Relaxed structures from a DFT study of these cases:
- butanethiol adsorbed on Si0.5Ge0.5(100), with OH on each dimer's Si and H on its Ge, on alternate sides of the row
- the reaction BuSH → SBu* + H* (by S-H scission, opening one of the surface's Si-Ge bonds; BuSH = butanethiol) on Si0.5Ge0.5(100), with OH on each dimer's Si and H on its Ge, on alternate sides of the row
- the reaction OH* + BuSH → SBu* + H2O (BuSH = butanethiol) on Si0.5Ge0.5(100), with OH on each dimer's Si and H on its Ge, on alternate sides of the row
- the reaction Ge-H* + BuSH → Ge-SBu* + H2 (BuSH = butanethiol) on Si0.5Ge0.5(100), with OH on each dimer's Si and H on its Ge, on alternate sides of the row

They can include metastable forms and reference structures, such as a clean host or a free molecule. Learned potentials proposed many of the starting structures, and made any amorphous part.

A slab (Ge28H24O4Si28), relaxed in r2SCAN+rVV10 with the first 32 atoms held:
84
Lattice="11.0667 0 0 0 11.0667 0 0 0 32.5" pbc="T T F"
H 3.598 0.842 6.015
H 9.121 0.841 6.006
H 4.704 1.916 6.021
H 10.257 1.954 6.036
H 0.807 3.582 6.037
H 6.372 3.599 6.017
H 1.93 4.685 6.029
H 7.483 4.721 6.046
H 9.133 6.326 6.044
H 3.584 6.371 6
H 4.724 7.488 6.036
H 10.237 7.505 6.044
H 0.831 9.102 6.049
H 6.342 9.119 6.042
H 1.928 10.234 6.017
H 7.467 10.225 6.018
Ge 2.767 0 6.959
Ge 8.3 0 6.959
Si 0 2.767 6.959
Ge 5.533 2.767 6.959
Ge 2.767 5.533 6.959
Si 8.3 5.533 6.959
Si 0 8.3 6.959
Si 5.533 8.3 6.959
Si 1.383 1.383 8.343
Ge 6.917 1.383 8.343
Si 4.15 4.15 8.343
Ge 9.683 4.15 8.343
Si 1.383 6.917 8.343
Si 6.917 6.917 8.343
Ge 4.15 9.683 8.343
Ge 9.683 9.683 8.343
Si 2.722 2.808 9.675
Si 0.047 5.517 9.702
Ge 5.538 5.529 9.72
Ge 2.755 8.275 9.742
Si 8.256 8.305 9.689
Si 5.546 11.051 9.714
Ge 0.002 0.041 9.761
Ge 8.334 2.738 9.787
Ge 4.115 1.388 10.989
Ge 9.662 6.904 10.99
Si 1.365 4.132 11.13
Si 6.936 4.158 11.063
Si 1.398 9.696 11.06
Si 9.718 1.395 11.225
Ge 4.166 6.914 11.216
Ge 6.904 9.672 11.165
Ge 5.532 2.779 12.376
Si 8.284 5.537 12.361
Ge 11.05 8.326 12.374
Si 2.771 11.053 12.36
Si 0.037 2.765 12.57
Ge 2.729 5.493 12.609
Si 5.539 8.305 12.63
Ge 8.338 11.063 12.631
Si 1.452 1.29 13.812
Si 6.986 6.841 13.833
Si 4.084 9.759 13.837
Ge 6.831 1.433 13.935
Ge 9.636 4.224 13.854
Ge 1.292 6.981 13.929
Si 9.764 9.613 13.919
Ge 4.212 4.083 13.957
Si 5.004 0.431 15.113
Ge 3.261 2.165 15.136
Si 6.044 5.094 15.12
Si 10.535 6.025 15.137
Ge 8.801 7.771 15.114
Ge 2.255 8.885 15.119
Si 0.487 10.607 15.077
Ge 7.766 3.332 15.157
H 2.828 2.494 16.578
H 8.17 2.986 16.602
O 5.576 5.544 16.647
H 8.371 8.127 16.55
H 2.651 8.539 16.566
O 5.372 10.939 16.633
O 0.007 11.049 16.604
O 10.875 5.482 16.666
H 0.594 0.573 17.083
H 6.112 6.214 17.08
H 5.896 0.455 17.19
H 0.294 6.079 17.24

A slab (C4Ge28H32O3SSi28), relaxed in r2SCAN+rVV10 with the first 32 atoms held:
96
Lattice="11.0667 0 0 0 11.0667 0 0 0 32.5" pbc="T T F"
H 3.598 0.842 6.015
H 9.121 0.841 6.006
H 4.704 1.916 6.021
H 10.257 1.954 6.036
H 0.807 3.582 6.037
H 6.372 3.599 6.017
H 1.93 4.685 6.029
H 7.483 4.721 6.046
H 9.133 6.326 6.044
H 3.584 6.371 6
H 4.724 7.488 6.036
H 10.237 7.505 6.044
H 0.831 9.102 6.049
H 6.342 9.119 6.042
H 1.928 10.234 6.017
H 7.467 10.225 6.018
Ge 2.767 0 6.959
Ge 8.3 0 6.959
Si 0 2.767 6.959
Ge 5.533 2.767 6.959
Ge 2.767 5.533 6.959
Si 8.3 5.533 6.959
Si 0 8.3 6.959
Si 5.533 8.3 6.959
Si 1.383 1.383 8.343
Ge 6.917 1.383 8.343
Si 4.15 4.15 8.343
Ge 9.683 4.15 8.343
Si 1.383 6.917 8.343
Si 6.917 6.917 8.343
Ge 4.15 9.683 8.343
Ge 9.683 9.683 8.343
Si 2.722 2.807 9.677
Si 0.05 5.508 9.701
Ge 5.538 5.531 9.72
Ge 2.754 8.282 9.741
Si 8.254 8.304 9.688
Si 5.541 11.052 9.717
Ge 0.001 0.043 9.761
Ge 8.339 2.738 9.785
Ge 4.107 1.385 10.998
Ge 9.659 6.892 10.979
Si 1.362 4.122 11.138
Si 6.942 4.159 11.056
Si 1.399 9.703 11.063
Si 9.724 1.399 11.228
Ge 4.165 6.923 11.212
Ge 6.902 9.674 11.166
Si 2.749 0.001 12.386
Ge 5.541 2.778 12.362
Si 8.283 5.538 12.361
Ge 11.047 8.316 12.351
Si 0.039 2.756 12.597
Ge 2.732 5.495 12.597
Si 5.533 8.311 12.634
Ge 8.342 11.065 12.624
Si 6.989 6.851 13.831
Si 4.08 9.776 13.843
Si 1.447 1.293 13.882
Ge 6.836 1.438 13.93
Ge 4.227 4.091 13.927
Ge 9.632 4.228 13.862
Ge 1.281 6.973 13.913
Si 9.778 9.608 13.887
Si 5.012 0.447 15.118
Ge 3.281 2.207 15.141
Si 6.042 5.102 15.109
Si 10.527 6.036 15.138
Ge 8.802 7.789 15.105
Ge 2.267 8.854 15.122
Si 0.487 10.558 15.112
Ge 7.76 3.338 15.16
H 8.366 8.152 16.536
H 2.888 2.636 16.56
H 8.159 2.99 16.606
O 5.554 5.553 16.631
H 2.685 8.481 16.557
O 5.409 10.95 16.631
O 10.887 5.517 16.671
S 10.672 10.89 17.048
H 6.133 0.331 17.077
H 6.119 6.181 17.089
H 0.417 6.068 17.184
H 2.568 0.419 17.374
H 1.253 9.513 18.15
C 2.036 0.457 18.331
C 0.893 10.532 18.303
H 1.631 1.47 18.419
H 4.591 1.427 18.62
H 0.339 10.55 19.245
H 3.525 10.294 19.276
C 3.029 0.186 19.456
C 4.068 1.294 19.569
H 3.597 2.247 19.818
H 4.81 1.075 20.339
H 2.49 0.088 20.405

A slab (C4Ge28H32O3SSi28), relaxed in r2SCAN+rVV10 with the first 32 atoms held:
96
Lattice="11.0667 0 0 0 11.0667 0 0 0 32.5" pbc="T T F"
H 3.598 0.842 6.015
H 9.121 0.841 6.006
H 4.704 1.916 6.021
H 10.257 1.954 6.036
H 0.807 3.582 6.037
H 6.372 3.599 6.017
H 1.93 4.685 6.029
H 7.483 4.721 6.046
H 9.133 6.326 6.044
H 3.584 6.371 6
H 4.724 7.488 6.036
H 10.237 7.505 6.044
H 0.831 9.102 6.049
H 6.342 9.119 6.042
H 1.928 10.234 6.017
H 7.467 10.225 6.018
Ge 2.767 0 6.959
Ge 8.3 0 6.959
Si 0 2.767 6.959
Ge 5.533 2.767 6.959
Ge 2.767 5.533 6.959
Si 8.3 5.533 6.959
Si 0 8.3 6.959
Si 5.533 8.3 6.959
Si 1.383 1.383 8.343
Ge 6.917 1.383 8.343
Si 4.15 4.15 8.343
Ge 9.683 4.15 8.343
Si 1.383 6.917 8.343
Si 6.917 6.917 8.343
Ge 4.15 9.683 8.343
Ge 9.683 9.683 8.343
Si 2.722 2.808 9.678
Si 0.049 5.511 9.7
Ge 5.537 5.531 9.72
Ge 2.754 8.28 9.742
Si 8.255 8.305 9.688
Si 5.541 11.052 9.716
Ge 0.003 0.041 9.762
Ge 8.338 2.738 9.784
Ge 4.108 1.385 10.998
Ge 9.66 6.893 10.981
Si 1.365 4.13 11.136
Si 6.94 4.158 11.055
Si 1.399 9.699 11.066
Si 9.724 1.399 11.224
Ge 4.164 6.919 11.214
Ge 6.901 9.672 11.164
Ge 5.543 2.776 12.365
Si 8.28 5.537 12.36
Ge 11.052 8.308 12.358
Si 2.757 11.061 12.385
Ge 8.34 0 12.618
Si 0.037 2.766 12.585
Ge 2.729 5.498 12.608
Si 5.533 8.308 12.632
Si 6.983 6.845 13.831
Si 4.082 9.763 13.848
Si 1.446 1.303 13.859
Ge 6.843 1.436 13.931
Ge 4.227 4.088 13.934
Ge 9.633 4.229 13.857
Ge 1.288 6.982 13.936
Si 9.766 9.604 13.878
Si 5.019 0.436 15.11
Ge 3.293 2.181 15.127
Si 6.045 5.094 15.114
Si 10.519 6.038 15.137
Ge 8.795 7.788 15.102
Ge 2.252 8.888 15.133
Si 0.465 10.588 15.077
Ge 7.768 3.334 15.16
H 8.363 8.154 16.535
H 2.939 2.562 16.57
H 8.173 2.986 16.605
O 5.556 5.54 16.637
H 2.632 8.545 16.585
O 5.39 10.965 16.637
O 10.841 5.493 16.669
S 10.647 10.955 16.989
H 6.025 0.423 17.132
H 6.114 6.172 17.098
H 0.757 2.657 17.208
H 0.215 6.101 17.269
H 1.866 0.442 17.567
C 0.893 0.667 18.012
C 0.7 2.163 18.184
H 1.968 4.68 18.192
H 10.76 2.366 18.565
H 2.74 2.415 18.822
H 0.853 0.157 18.977
C 1.744 2.748 19.132
C 1.714 4.27 19.173
H 0.72 4.634 19.443
H 2.429 4.664 19.897
H 1.585 2.341 20.136

A slab (Ge28H24O4Si28), relaxed in r2SCAN+rVV10 with the first 32 atoms held:
84
Lattice="11.0667 0 0 0 11.0667 0 0 0 32.5" pbc="T T F"
H 3.598 0.842 6.015
H 9.121 0.841 6.006
H 4.704 1.916 6.021
H 10.257 1.954 6.036
H 0.807 3.582 6.037
H 6.372 3.599 6.017
H 1.93 4.685 6.029
H 7.483 4.721 6.046
H 9.133 6.326 6.044
H 3.584 6.371 6
H 4.724 7.488 6.036
H 10.237 7.505 6.044
H 0.831 9.102 6.049
H 6.342 9.119 6.042
H 1.928 10.234 6.017
H 7.467 10.225 6.018
Ge 2.767 0 6.959
Ge 8.3 0 6.959
Si 0 2.767 6.959
Ge 5.533 2.767 6.959
Ge 2.767 5.533 6.959
Si 8.3 5.533 6.959
Si 0 8.3 6.959
Si 5.533 8.3 6.959
Si 1.383 1.383 8.343
Ge 6.917 1.383 8.343
Si 4.15 4.15 8.343
Ge 9.683 4.15 8.343
Si 1.383 6.917 8.343
Si 6.917 6.917 8.343
Ge 4.15 9.683 8.343
Ge 9.683 9.683 8.343
Si 2.723 2.809 9.675
Si 0.047 5.516 9.703
Ge 5.539 5.528 9.72
Ge 2.757 8.275 9.741
Si 8.256 8.305 9.689
Si 5.545 11.051 9.715
Ge 0 0.042 9.761
Ge 8.334 2.739 9.787
Ge 4.115 1.389 10.99
Ge 9.661 6.902 10.99
Si 1.364 4.131 11.131
Si 6.937 4.159 11.065
Si 1.4 9.699 11.058
Si 9.717 1.397 11.226
Ge 4.166 6.913 11.215
Ge 6.902 9.669 11.164
Ge 5.538 2.774 12.376
Si 8.28 5.543 12.367
Ge 11.058 8.321 12.368
Si 2.766 11.06 12.362
Si 0.036 2.766 12.574
Ge 2.733 5.488 12.608
Si 5.536 8.303 12.632
Ge 8.336 11.061 12.627
Si 1.454 1.3 13.825
Si 6.986 6.85 13.846
Si 4.087 9.769 13.83
Ge 6.839 1.433 13.941
Ge 9.636 4.229 13.855
Ge 1.297 6.976 13.929
Si 9.771 9.613 13.901
Ge 4.223 4.083 13.953
Si 5.013 0.444 15.114
Ge 3.264 2.171 15.142
Si 6.063 5.094 15.123
Si 10.532 6.032 15.136
Ge 8.806 7.782 15.114
Ge 2.254 8.892 15.107
Si 0.487 10.614 15.074
Ge 7.775 3.327 15.162
O 5.499 0.01 16.641
O 0.122 0.055 16.613
H 2.845 2.51 16.584
H 8.18 2.987 16.606
O 5.71 5.655 16.645
H 8.395 8.157 16.551
H 2.653 8.561 16.563
O 10.871 5.489 16.665
H 10.4 10.747 17.013
H 4.917 10.484 17.124
H 5.386 5.006 17.275
H 0.194 6.121 17.275

A slab (C4Ge28H32O4SSi28), relaxed in r2SCAN+rVV10 with the first 32 atoms held:
97
Lattice="11.0667 0 0 0 11.0667 0 0 0 32.5" pbc="T T F"
H 3.598 0.842 6.015
H 9.121 0.841 6.006
H 4.704 1.916 6.021
H 10.257 1.954 6.036
H 0.807 3.582 6.037
H 6.372 3.599 6.017
H 1.93 4.685 6.029
H 7.483 4.721 6.046
H 9.133 6.326 6.044
H 3.584 6.371 6
H 4.724 7.488 6.036
H 10.237 7.505 6.044
H 0.831 9.102 6.049
H 6.342 9.119 6.042
H 1.928 10.234 6.017
H 7.467 10.225 6.018
Ge 2.767 0 6.959
Ge 8.3 0 6.959
Si 0 2.767 6.959
Ge 5.533 2.767 6.959
Ge 2.767 5.533 6.959
Si 8.3 5.533 6.959
Si 0 8.3 6.959
Si 5.533 8.3 6.959
Si 1.383 1.383 8.343
Ge 6.917 1.383 8.343
Si 4.15 4.15 8.343
Ge 9.683 4.15 8.343
Si 1.383 6.917 8.343
Si 6.917 6.917 8.343
Ge 4.15 9.683 8.343
Ge 9.683 9.683 8.343
Si 2.718 2.81 9.67
Si 0.046 5.516 9.705
Ge 5.535 5.539 9.72
Ge 2.755 8.277 9.745
Si 8.256 8.297 9.689
Si 5.545 11.047 9.715
Ge 0.01 0.039 9.762
Ge 8.336 2.739 9.785
Ge 4.099 1.38 10.98
Ge 9.662 6.901 10.999
Si 1.371 4.138 11.132
Si 6.939 4.169 11.053
Si 1.406 9.698 11.072
Si 9.726 1.397 11.217
Ge 4.164 6.92 11.226
Ge 6.895 9.651 11.163
Ge 5.51 2.796 12.332
Si 8.278 5.536 12.377
Ge 11.051 8.328 12.379
Si 2.776 11.054 12.386
Si 0.054 2.762 12.566
Ge 2.727 5.503 12.622
Ge 8.347 11.041 12.592
Si 5.527 8.303 12.66
Si 1.453 1.296 13.833
Ge 6.811 1.41 13.828
Ge 9.67 4.229 13.852
Si 6.987 6.84 13.865
Ge 1.291 6.997 13.949
Si 9.765 9.619 13.914
Si 4.085 9.772 13.887
Ge 4.218 4.079 13.953
Si 5.04 0.464 15.128
Ge 3.271 2.169 15.146
Ge 7.775 3.263 15.067
Si 6.063 5.072 15.132
Si 10.527 6.043 15.149
Ge 8.798 7.789 15.128
Si 0.467 10.627 15.111
Ge 2.235 8.907 15.16
O 5.531 0.041 16.648
H 2.859 2.529 16.585
H 8.381 8.154 16.561
H 2.621 8.547 16.605
O 10.854 5.501 16.686
O 5.744 5.58 16.676
O 0.089 11.055 16.663
H 10.434 0.625 16.773
H 6.256 0.583 16.995
S 8.245 2.197 17.007
H 5.411 4.914 17.285
H 0.227 6.126 17.269
H 8.148 4.439 17.907
H 5.771 2.897 18.272
C 8.408 3.467 18.329
H 9.459 3.498 18.613
C 6.027 3.332 19.247
H 5.843 4.412 19.189
C 7.514 3.112 19.51
H 7.686 2.067 19.789
H 4.082 2.916 20.121
C 5.136 2.719 20.318
H 5.271 1.637 20.357
H 7.821 3.716 20.372
H 5.375 3.121 21.305

A slab (C4Ge28H32O4SSi28), relaxed in r2SCAN+rVV10 with the first 32 atoms held:
97
Lattice="11.0667 0 0 0 11.0667 0 0 0 32.5" pbc="T T F"
H 3.598 0.842 6.015
H 9.121 0.841 6.006
H 4.704 1.916 6.021
H 10.257 1.954 6.036
H 0.807 3.582 6.037
H 6.372 3.599 6.017
H 1.93 4.685 6.029
H 7.483 4.721 6.046
H 9.133 6.326 6.044
H 3.584 6.371 6
H 4.724 7.488 6.036
H 10.237 7.505 6.044
H 0.831 9.102 6.049
H 6.342 9.119 6.042
H 1.928 10.234 6.017
H 7.467 10.225 6.018
Ge 2.767 0 6.959
Ge 8.3 0 6.959
Si 0 2.767 6.959
Ge 5.533 2.767 6.959
Ge 2.767 5.533 6.959
Si 8.3 5.533 6.959
Si 0 8.3 6.959
Si 5.533 8.3 6.959
Si 1.383 1.383 8.343
Ge 6.917 1.383 8.343
Si 4.15 4.15 8.343
Ge 9.683 4.15 8.343
Si 1.383 6.917 8.343
Si 6.917 6.917 8.343
Ge 4.15 9.683 8.343
Ge 9.683 9.683 8.343
Si 2.718 2.81 9.67
Si 0.048 5.515 9.705
Ge 5.537 5.537 9.72
Ge 2.756 8.276 9.745
Si 8.256 8.297 9.689
Si 5.544 11.049 9.716
Ge 0.008 0.04 9.76
Ge 8.336 2.738 9.785
Ge 4.099 1.383 10.982
Ge 9.663 6.899 10.997
Si 1.373 4.136 11.134
Si 6.939 4.167 11.055
Si 1.406 9.7 11.068
Si 9.726 1.397 11.219
Ge 4.166 6.919 11.224
Ge 6.895 9.653 11.162
Ge 5.506 2.801 12.338
Si 8.286 5.529 12.377
Ge 11.048 8.334 12.372
Si 2.775 11.054 12.384
Si 0.054 2.76 12.568
Ge 2.734 5.5 12.622
Ge 8.343 11.044 12.594
Si 5.529 8.302 12.656
Si 1.455 1.294 13.833
Ge 6.805 1.413 13.83
Ge 9.67 4.223 13.861
Si 6.987 6.83 13.855
Ge 1.296 7.003 13.931
Si 9.763 9.621 13.913
Si 4.085 9.772 13.883
Ge 4.216 4.077 13.969
Si 5.037 0.461 15.128
Ge 7.774 3.255 15.079
Si 6.063 5.065 15.141
Si 10.547 6.043 15.138
Ge 8.804 7.778 15.117
Si 0.464 10.629 15.112
Ge 3.265 2.167 15.156
Ge 2.233 8.908 15.155
O 5.531 0.008 16.638
H 2.844 2.522 16.59
H 8.381 8.137 16.555
H 2.62 8.538 16.598
O 5.674 5.479 16.702
O 10.918 5.529 16.675
O 0.085 11.054 16.663
H 10.43 0.624 16.777
H 6.19 0.601 17.033
S 8.227 2.2 17.019
H 6.009 6.325 17.014
H 0.441 6.095 17.181
H 9.411 4.086 17.928
H 7.657 4.248 18.127
C 8.5 3.563 18.22
H 5.819 3.213 18.952
H 7.299 1.304 19.562
C 8.607 3.015 19.636
H 9.497 2.382 19.714
C 6.078 3.022 19.996
C 7.381 2.242 20.12
H 8.777 3.875 20.295
H 5.249 2.471 20.441
H 6.147 3.988 20.503
H 7.545 1.959 21.164

A slab (C4Ge28H34O4SSi28), relaxed in r2SCAN+rVV10 with the first 32 atoms held:
99
Lattice="11.0667 0 0 0 11.0667 0 0 0 32.5" pbc="T T F"
H 3.598 0.842 6.015
H 9.121 0.841 6.006
H 4.704 1.916 6.021
H 10.257 1.954 6.036
H 0.807 3.582 6.037
H 6.372 3.599 6.017
H 1.93 4.685 6.029
H 7.483 4.721 6.046
H 9.133 6.326 6.044
H 3.584 6.371 6
H 4.724 7.488 6.036
H 10.237 7.505 6.044
H 0.831 9.102 6.049
H 6.342 9.119 6.042
H 1.928 10.234 6.017
H 7.467 10.225 6.018
Ge 2.767 0 6.959
Ge 8.3 0 6.959
Si 0 2.767 6.959
Ge 5.533 2.767 6.959
Ge 2.767 5.533 6.959
Si 8.3 5.533 6.959
Si 0 8.3 6.959
Si 5.533 8.3 6.959
Si 1.383 1.383 8.343
Ge 6.917 1.383 8.343
Si 4.15 4.15 8.343
Ge 9.683 4.15 8.343
Si 1.383 6.917 8.343
Si 6.917 6.917 8.343
Ge 4.15 9.683 8.343
Ge 9.683 9.683 8.343
Si 2.722 2.81 9.674
Si 0.049 5.515 9.702
Ge 5.537 5.529 9.723
Ge 2.755 8.275 9.741
Si 8.258 8.303 9.687
Si 5.544 11.053 9.715
Ge 0.001 0.042 9.762
Ge 8.332 2.74 9.786
Ge 4.115 1.395 10.991
Ge 9.664 6.9 10.987
Si 1.367 4.132 11.133
Si 6.939 4.161 11.068
Si 1.4 9.695 11.059
Si 9.718 1.4 11.223
Ge 4.16 6.912 11.218
Ge 6.901 9.667 11.159
Ge 5.536 2.781 12.382
Si 8.291 5.539 12.367
Ge 11.057 8.316 12.37
Si 2.768 11.059 12.358
Si 0.034 2.772 12.574
Ge 2.728 5.49 12.621
Si 5.537 8.3 12.627
Ge 8.335 11.062 12.615
Si 1.451 1.299 13.814
Si 6.984 6.841 13.834
Si 4.085 9.762 13.825
Ge 6.838 1.426 13.933
Ge 9.653 4.242 13.87
Ge 1.28 6.971 13.95
Si 9.764 9.614 13.891
Ge 4.227 4.091 13.973
Si 5.002 0.43 15.104
Ge 3.264 2.163 15.133
Ge 7.787 3.315 15.148
Si 6.086 5.087 15.14
Ge 8.774 7.802 15.108
Ge 2.244 8.903 15.096
Si 0.476 10.621 15.062
Si 10.496 6.075 15.183
H 2.853 5.91 16.456
H 8.354 8.186 16.537
H 2.65 8.603 16.55
O 0.093 0.09 16.588
H 2.841 2.47 16.58
H 8.18 2.966 16.596
O 5.352 10.938 16.631
O 5.808 5.613 16.679
O 10.737 5.764 16.782
H 5.011 5.29 17.13
H 0.51 5.352 17.05
H 10.553 10.608 17.091
H 5.742 0.505 17.24
S 2.734 5.264 17.636
H 4.413 7.684 17.78
H 1.909 7.413 18.301
C 2.694 6.76 18.687
C 4.032 7.472 18.783
H 5.787 9.579 18.8
H 3.273 9.465 19.025
H 4.764 6.806 19.252
C 3.932 8.777 19.566
H 2.365 6.396 19.663
C 5.299 9.42 19.763
H 5.216 10.384 20.269
H 5.949 8.781 20.365
H 3.461 8.593 20.538

A slab (Ge28H24O4Si28), relaxed in r2SCAN+rVV10 with the first 32 atoms held:
84
Lattice="11.0667 0 0 0 11.0667 0 0 0 32.5" pbc="T T F"
H 3.598 0.842 6.015
H 9.121 0.841 6.006
H 4.704 1.916 6.021
H 10.257 1.954 6.036
H 0.807 3.582 6.037
H 6.372 3.599 6.017
H 1.93 4.685 6.029
H 7.483 4.721 6.046
H 9.133 6.326 6.044
H 3.584 6.371 6
H 4.724 7.488 6.036
H 10.237 7.505 6.044
H 0.831 9.102 6.049
H 6.342 9.119 6.042
H 1.928 10.234 6.017
H 7.467 10.225 6.018
Ge 2.767 0 6.959
Ge 8.3 0 6.959
Si 0 2.767 6.959
Ge 5.533 2.767 6.959
Ge 2.767 5.533 6.959
Si 8.3 5.533 6.959
Si 0 8.3 6.959
Si 5.533 8.3 6.959
Si 1.383 1.383 8.343
Ge 6.917 1.383 8.343
Si 4.15 4.15 8.343
Ge 9.683 4.15 8.343
Si 1.383 6.917 8.343
Si 6.917 6.917 8.343
Ge 4.15 9.683 8.343
Ge 9.683 9.683 8.343
Si 2.722 2.808 9.674
Si 0.046 5.516 9.702
Ge 5.537 5.531 9.721
Ge 2.756 8.276 9.742
Si 8.256 8.305 9.688
Si 5.545 11.051 9.714
Ge 0.002 0.041 9.761
Ge 8.335 2.739 9.787
Ge 4.114 1.387 10.989
Ge 9.662 6.903 10.989
Si 1.364 4.131 11.13
Si 6.937 4.161 11.063
Si 1.399 9.697 11.061
Si 9.718 1.395 11.225
Ge 4.165 6.916 11.218
Ge 6.903 9.67 11.164
Ge 5.536 2.775 12.371
Si 8.282 5.543 12.364
Ge 11.056 8.319 12.373
Si 2.77 11.056 12.364
Si 0.035 2.766 12.572
Ge 2.724 5.494 12.608
Si 5.537 8.307 12.634
Ge 8.34 11.058 12.627
Si 1.454 1.297 13.821
Si 6.989 6.851 13.842
Si 4.08 9.76 13.84
Ge 6.834 1.429 13.932
Ge 4.22 4.087 13.945
Ge 9.641 4.236 13.857
Ge 1.29 6.975 13.941
Si 9.774 9.614 13.909
Si 5.008 0.431 15.113
Ge 3.27 2.171 15.135
Ge 7.765 3.332 15.148
Si 6.056 5.101 15.116
Ge 8.792 7.793 15.123
Ge 2.256 8.879 15.126
Si 0.501 10.61 15.077
Si 10.512 6.058 15.155
O 0.135 0.111 16.596
H 2.847 2.514 16.579
H 8.16 2.995 16.601
O 5.706 5.666 16.635
H 8.373 8.158 16.555
H 2.651 8.547 16.574
O 5.383 10.939 16.629
O 10.792 5.696 16.748
H 0.238 4.905 16.933
H 5.883 0.46 17.201
H 5.191 5.095 17.21
H 10.811 10.548 17.208
